Relaxed structures: P63/mmc Hf(0001) on P-3m1 Ta2C(0001)

1 cell of Hf(0001) on 1 of Ta2C(0001), with [1-210] along [11-20]; the film is strained by −2.5% and −2.5% in the plane and +1.0% along its normal. The learned potential PET-MAD placed the film on the substrate, for up to three pairs of terminations. DFT then relaxed up to 6 Å on each side of the interface, with the rest of the substrate held and the rest of the film rigid, and the same atoms of each slab alone.

The interface (C3Hf5Ta6), relaxed in r2SCAN+rVV10:
14
Lattice="3.1026 0 0 -1.5513 2.6869 0 0 0 38.4" pbc="T T F"
Ta 1.552 0.9 6.694
C 0.005 0.004 7.96
Ta 0.005 1.795 9.206
Ta 1.551 0.896 11.621
C 0 0 12.874
Ta 0 1.791 14.126
Ta 1.574 0.882 16.564
C -1.535 2.677 17.811
Ta 0.01 1.785 19.071
Hf 1.624 0.863 21.595
Hf -1.489 2.66 24.149
Hf 1.601 0.876 26.716
Hf -1.501 2.665 29.295
Hf 1.6 0.871 31.752

The strained slab of P63/mmc Hf(0001) alone (Hf5), relaxed in r2SCAN+rVV10:
5
Lattice="3.1026 0 0 -1.5513 2.6869 0 0 0 24" pbc="T T F"
Hf 1.59 0.879 6.987
Hf -1.531 2.679 9.385
Hf 1.561 0.896 11.996
Hf -1.54 2.685 14.575
Hf 1.56 0.891 17.032
